Relaxed crystal structures

Zr6CI12 (R-3), relaxed in r2SCAN:
{"group": "R-3", "cell": {"a": 14.822, "c": 10.331}, "sites": [["Zr", "18f", 0.0397, 0.14, 0.8742], ["C", "3a", 0, 0, 0], ["I", "18f", 0.0269, 0.5872, 0.666], ["I", "18f", 0.0504, 0.1748, 0.3166]]}

Pr6MoO12 (R-3), relaxed in r2SCAN:
{"group": "R-3", "cell": {"a": 10.224, "c": 9.827}, "sites": [["Pr", "18f", 0.0475, 0.2578, 0.6457], ["Mo", "3a", 0, 0, 0], ["O", "18f", 0.0379, 0.2265, 0.4037], ["O", "18f", 0.0401, 0.1766, 0.8928]]}

Ce6PaO12 (R-3), relaxed in r2SCAN:
{"group": "R-3", "cell": {"a": 10.36, "c": 9.741}, "sites": [["Ce", "18f", 0.0439, 0.253, 0.6502], ["Pa", "3a", 0, 0, 0], ["O", "18f", 0.034, 0.2219, 0.3991], ["O", "18f", 0.0379, 0.201, 0.8918]]}

Ce6HoO12 (R-3), relaxed in r2SCAN:
{"group": "R-3", "cell": {"a": 10.251, "c": 9.53}, "sites": [["Ce", "18f", 0.0488, 0.2569, 0.6562], ["Ho", "3a", 0, 0, 0], ["O", "18f", 0.0349, 0.2207, 0.3977], ["O", "18f", 0.0371, 0.2116, 0.8925]]}
